Relaxed surfaces of ScHf2N3 (P-3m1)

Miller indices refer to the conventional cell with roughly a = 3.2 Å, c = 7.8 Å. A slab's termination, or an adsorbate's site, needn't be the most stable one. Unless it was free, the lattice is the bulk crystal's, which may come from another functional.

A (10-12) slab with Hf2N4 beyond the crystal's formula (Hf22N34Sc10), relaxed in r2SCAN:
66
Lattice="3.1922 0 0 0 19.1589 0 0 0 26.3094" pbc="T T F"
N 1.596 1.712 7.511
N 1.596 4.742 7.525
N 1.596 7.891 7.545
Hf 0 0.028 7.584
Sc 0 6.361 7.605
Hf 0 9.545 7.588
N 1.596 10.828 7.602
N 1.596 17.917 7.602
Hf 0 3.249 7.652
Hf 1.596 11.336 9.593
Hf 1.596 17.433 9.613
N 0 9.597 9.721
N 0 19.15 9.713
Hf 1.596 1.624 9.834
N 0 3.195 9.754
Sc 1.596 4.806 9.834
N 0 6.389 9.777
Hf 1.596 7.926 9.791
N 0 12.795 9.798
N 0 15.953 9.816
Sc 1.596 14.374 9.865
N 1.596 17.56 11.935
N 1.596 1.582 12.038
Sc 0 3.19 12.026
Hf 0 6.392 12.028
N 1.596 8.011 12.035
Hf 0 9.609 11.99
N 1.596 11.153 11.958
N 1.596 14.383 12.028
Hf 0 19.148 12.018
N 1.596 4.803 12.094
Sc 0 12.772 12.059
Hf 0 15.978 12.072
N 0 9.575 14.215
Hf 1.596 17.558 14.237
Sc 1.596 1.606 14.251
Hf 1.596 4.768 14.319
N 0 6.367 14.274
Hf 1.596 7.985 14.281
Sc 1.596 11.188 14.284
N 0 12.796 14.271
Hf 1.596 14.389 14.291
N 0 19.154 14.282
N 0 3.225 14.352
N 0 15.977 14.374
Sc 0 0.003 16.445
N 1.596 1.583 16.511
Hf 0 6.452 16.518
N 1.596 7.989 16.532
Sc 0 9.572 16.475
Hf 0 12.754 16.475
N 1.596 17.584 16.494
N 1.596 4.78 16.588
N 1.596 11.183 16.556
N 1.596 14.386 16.596
Hf 0 3.041 16.716
Hf 0 16.104 16.696
N 0 3.549 18.708
Hf 1.596 4.833 18.721
Sc 1.596 8.017 18.705
Hf 1.596 11.129 18.657
Hf 1.596 14.35 18.726
N 0 15.62 18.707
N 0 6.487 18.764
N 0 9.636 18.784
N 0 12.666 18.798

A (10-12) slab with Hf2NSc beyond the crystal's formula (Hf20N28Sc10), relaxed in r2SCAN:
58
Lattice="6.3843 0 0 0 9.5794 0 0 0 24.0518" pbc="T T F"
N 1.596 1.62 7.438
N 4.788 1.604 7.459
N 1.596 4.753 7.475
N 1.596 7.994 7.501
N 4.788 8.004 7.496
Hf 3.201 0.019 7.628
Hf 6.376 0.019 7.628
Hf 0.056 3.146 7.59
Hf 3.136 3.146 7.59
Sc 0.065 6.449 7.555
Sc 3.127 6.449 7.555
N 3.194 3.182 9.746
N 6.382 3.182 9.746
N 3.201 0.004 9.76
N 6.376 0.004 9.76
Hf 1.596 1.62 9.771
Hf 4.788 1.63 9.793
Sc 1.596 4.804 9.763
Sc 4.788 4.794 9.835
N 0 6.405 9.776
N 3.192 6.405 9.776
Hf 1.596 7.965 9.776
Hf 4.788 7.951 9.768
Hf 0 0.011 12.018
Hf 3.192 0.011 12.018
N 1.596 1.579 12.031
N 4.788 1.589 12.021
Sc 0.011 3.197 12.026
Sc 3.182 3.197 12.026
N 1.596 4.815 12.021
N 4.788 4.805 12.031
Hf 0 6.383 12.034
Hf 3.192 6.383 12.034
N 1.596 7.987 12.026
N 4.788 7.987 12.026
Sc 4.788 1.6 14.217
Sc 1.596 1.59 14.289
N 3.194 3.212 14.305
N 6.382 3.212 14.305
Hf 1.596 4.774 14.281
Hf 4.788 4.764 14.259
N 3.201 6.39 14.292
N 6.376 6.39 14.292
Hf 1.596 8.009 14.275
Hf 4.788 8.023 14.284
N 0 9.568 14.276
N 3.192 9.568 14.276
Hf 3.201 6.375 16.424
Hf 6.376 6.375 16.424
Hf 0.056 3.248 16.462
Hf 3.136 3.248 16.462
Sc 0.065 9.525 16.497
Sc 3.127 9.525 16.497
N 1.596 1.641 16.576
N 1.596 4.774 16.614
N 4.788 4.79 16.593
N 1.596 7.979 16.55
N 4.788 7.969 16.556

A (10-12) slab with N added as an adsorbate (Hf16N25Sc8), relaxed in RPBE with the first 24 atoms held:
49
Lattice="6.4504 0 0 0 9.6853 0 0 0 21.8696" pbc="T T F"
N 1.613 1.627 6.209
N 4.838 1.627 6.209
N 1.613 4.801 6.241
N 4.838 4.801 6.241
N 1.613 8.124 6.268
N 4.838 8.124 6.268
Hf 0 0.011 6.379
Hf 3.225 0.011 6.379
Hf 0 3.256 6.383
Hf 3.225 3.256 6.383
Sc 0 6.448 6.35
Sc 3.225 6.448 6.35
N 0 0.009 8.462
N 3.225 0.009 8.462
N 0 3.235 8.477
N 3.225 3.235 8.477
N 0 6.468 8.48
N 3.225 6.468 8.48
Hf 1.613 1.629 8.602
Hf 4.838 1.629 8.602
Sc 1.613 4.876 8.6
Sc 4.838 4.876 8.6
Hf 1.613 8.049 8.603
Hf 4.838 8.049 8.603
Sc 0 3.214 10.763
Sc 3.225 3.216 10.766
Hf 0 6.517 10.806
Hf 3.225 6.521 10.81
Hf 0 9.682 10.824
Hf 3.225 9.665 10.848
N 1.618 1.615 10.869
N 4.832 1.615 10.869
N 1.618 4.867 10.884
N 4.832 4.867 10.884
N 1.621 8.081 10.965
N 4.83 8.081 10.965
N 0 0.172 12.921
Sc 1.609 1.642 13.02
Sc 4.841 1.642 13.02
Hf 1.613 4.822 12.976
Hf 4.837 4.822 12.976
N 0 6.294 12.951
N 0 3.296 13.103
N 3.225 3.293 13.087
N 3.225 -0.001 13.162
N 3.225 6.433 13.197
Hf 1.484 8.106 13.409
Hf 4.966 8.106 13.409
N 0 8.086 14.766

A (10-12) slab with N added as an adsorbate (Hf16N25Sc8), relaxed in RPBE with the first 24 atoms held:
49
Lattice="6.4504 0 0 0 9.6853 0 0 0 21.8696" pbc="T T F"
N 1.613 1.627 6.209
N 4.838 1.627 6.209
N 1.613 4.801 6.241
N 4.838 4.801 6.241
N 1.613 8.124 6.268
N 4.838 8.124 6.268
Hf 0 0.011 6.379
Hf 3.225 0.011 6.379
Hf 0 3.256 6.383
Hf 3.225 3.256 6.383
Sc 0 6.448 6.35
Sc 3.225 6.448 6.35
N 0 0.009 8.462
N 3.225 0.009 8.462
N 0 3.235 8.477
N 3.225 3.235 8.477
N 0 6.468 8.48
N 3.225 6.468 8.48
Hf 1.613 1.629 8.602
Hf 4.838 1.629 8.602
Sc 1.613 4.876 8.6
Sc 4.838 4.876 8.6
Hf 1.613 8.049 8.603
Hf 4.838 8.049 8.603
Hf 0 0.044 10.761
Hf 3.225 0.038 10.751
Sc 3.225 3.244 10.79
Sc 0 3.262 10.804
Hf 0 6.449 10.772
Hf 3.225 6.446 10.767
N 1.612 1.618 10.892
N 4.838 1.618 10.892
N 1.62 4.875 10.913
N 4.83 4.875 10.913
N 1.605 8.081 10.911
N 4.845 8.081 10.911
Sc 1.638 1.605 13.021
Sc 4.813 1.605 13.021
N 0 3.18 12.986
Hf 1.609 8.09 12.986
Hf 4.841 8.09 12.986
N 3.225 3.29 13.121
Hf 1.596 4.834 13.111
Hf 4.854 4.834 13.111
N 0 6.545 13.073
N 0 9.657 13.098
N 3.225 9.66 13.105
N 3.225 6.456 13.178
N 0 3.921 14.285

A (10-12) slab with S added as an adsorbate (Hf16N24SSc8), relaxed in r2SCAN with the first 24 atoms held:
49
Lattice="6.3843 0 0 0 9.5794 0 0 0 21.7943" pbc="T T F"
N 1.596 1.601 6.224
N 4.788 1.601 6.224
N 1.596 4.74 6.248
N 4.788 4.74 6.248
Sc 0 6.369 6.336
Sc 3.192 6.369 6.336
N 1.596 8.024 6.274
N 4.788 8.024 6.274
Hf 0 0.001 6.366
Hf 3.192 0.001 6.366
Hf 0 3.21 6.375
Hf 3.192 3.21 6.375
N 0 3.19 8.444
N 3.192 3.19 8.444
N 0 6.388 8.443
N 3.192 6.388 8.443
N 0 9.578 8.418
N 3.192 9.578 8.418
Hf 1.596 1.6 8.584
Hf 4.788 1.6 8.584
Sc 1.596 4.817 8.574
Sc 4.788 4.817 8.574
Hf 1.596 7.95 8.583
Hf 4.788 7.95 8.583
Hf 0 0.012 10.745
Sc 0 3.171 10.717
Sc 3.192 3.171 10.721
Hf 0 6.421 10.729
Hf 3.192 6.433 10.732
N 1.602 1.59 10.839
N 4.783 1.59 10.839
N 1.6 4.809 10.847
N 4.784 4.809 10.847
Hf 3.192 9.565 10.756
N 1.602 7.982 10.945
N 4.783 7.982 10.945
N 0 0.066 12.855
Hf 1.592 4.772 12.916
Hf 4.792 4.773 12.916
N 0 6.287 12.873
Sc 1.59 1.617 12.964
Sc 4.795 1.617 12.964
N 0 3.251 13.022
N 3.192 3.251 13.017
N 3.192 6.392 13.079
N 3.192 9.533 13.053
Hf 1.54 8.008 13.214
Hf 4.845 8.008 13.215
S 6.384 7.965 15.252

A (10-12) slab with S added as an adsorbate (Hf16N24SSc8), relaxed in r2SCAN with the first 24 atoms held:
49
Lattice="6.3843 0 0 0 9.5794 0 0 0 21.7943" pbc="T T F"
N 1.596 1.601 6.224
N 4.788 1.601 6.224
N 1.596 4.74 6.248
N 4.788 4.74 6.248
Sc 0 6.369 6.336
Sc 3.192 6.369 6.336
N 1.596 8.024 6.274
N 4.788 8.024 6.274
Hf 0 0.001 6.366
Hf 3.192 0.001 6.366
Hf 0 3.21 6.375
Hf 3.192 3.21 6.375
N 0 3.19 8.444
N 3.192 3.19 8.444
N 0 6.388 8.443
N 3.192 6.388 8.443
N 0 9.578 8.418
N 3.192 9.578 8.418
Hf 1.596 1.6 8.584
Hf 4.788 1.6 8.584
Sc 1.596 4.817 8.574
Sc 4.788 4.817 8.574
Hf 1.596 7.95 8.583
Hf 4.788 7.95 8.583
Sc 0.001 3.173 10.732
Sc 3.191 3.173 10.732
Hf 0.02 6.417 10.731
Hf 3.172 6.417 10.731
Hf 0.021 0.006 10.75
Hf 3.171 0.006 10.75
N 4.788 1.588 10.847
N 1.596 1.59 10.859
N 1.596 4.811 10.867
N 4.788 4.81 10.862
N 1.596 7.98 10.864
N 4.788 7.984 10.908
Hf 1.596 4.786 12.948
Hf 4.788 4.774 12.928
Sc 1.596 1.607 12.996
Sc 4.788 1.612 12.971
N 0.002 3.254 13.032
N 3.19 3.254 13.032
N 3.21 6.368 12.989
N 6.366 6.368 12.989
Hf 4.788 8.005 12.99
N 3.216 9.559 12.959
N 6.36 9.559 12.959
Hf 1.596 8.006 13.401
S 1.596 7.986 15.672
